Monoclinic Ag2Au2Sn from first principles

Ag2Au2Sn was derived from Ag4Sn (I4/m; itself a constructed crystal) by replacing 50% of the Ag by Au in an ordered pattern.

Method
Structure relaxed by r2SCAN in our DFT code. Relaxed separately: the hybrid HSE06 (our DFT code) and PBEsol (our DFT code).

Computing times, on virtual CPUs of a shared AMD EPYC server
Method | k-points | One run
r2SCAN (our DFT code) | 11×11×11 | 5 min on 1 CPU
PBEsol (our DFT code) | 11×11×11 | 2.9 min on 1 CPU
r2SCAN-L (VASP) | 11×11×11 | not given
r2SCAN+rVV10 (VASP) | 11×11×11 | not given
HSE06 (our DFT code) | 9×9×9 | 84 s on 8 CPUs
One run is the wall time to compute the 5-atom cell from scratch, at fixed geometry with those k-points, plus any analysis of its bands, orbitals and charges, which differs between methods.

HSE06 tends to make a metal's bands too wide and its moments too large, so a GGA is often nearer to measurement. The density of states is a broadened average over interpolated bands, and can be 20% or more from the value at the Fermi level itself.

Structure
The crystal is monoclinic (Cm). Its primitive cell in JSON:
{"lattice_angstrom": [[-3.2311, 3.3082, 2.1479], [3.2311, -3.3082, 2.1479], [3.2673, 3.3443, -2.1479]], "species": ["Au", "Au", "Ag", "Ag", "Sn"], "fractional": [[0.2039, 0.3944, 0.5983], [0.3877, 0.8017, 0.1894], [0.8118, 0.5989, 0.4107], [0.5953, 0.1905, 0.7858], [0.0014, 0.0144, 0.0158]]}

Properties
Property | r2SCAN | HSE06 | PBEsol
Formation energy (eV/atom) | −0.033 | −0.061 | −0.080
Volume per atom (Å³) | 18.57 | 18.65 | 17.94
Bulk modulus (GPa) | n/a | n/a | 120
Density of states within 0.4 eV of E_F (states/eV per atom) | 0.28 | 0.24 | 0.29
Shear modulus (GPa) | n/a | n/a | 24
Debye temperature from elasticity (K) | n/a | n/a | 174

It has no band gap in r2SCAN. It has none in HSE06 either. The machine-learned potential MACE-MPA-0 disagrees on the bulk modulus, giving 83 GPa.

Stability
At 0 K, r2SCAN finds no imaginary vibration at the zone centre. Its r2SCAN energy of mixing from Ag4Sn and Au4Sn in the I4/m structure is −46 meV/atom.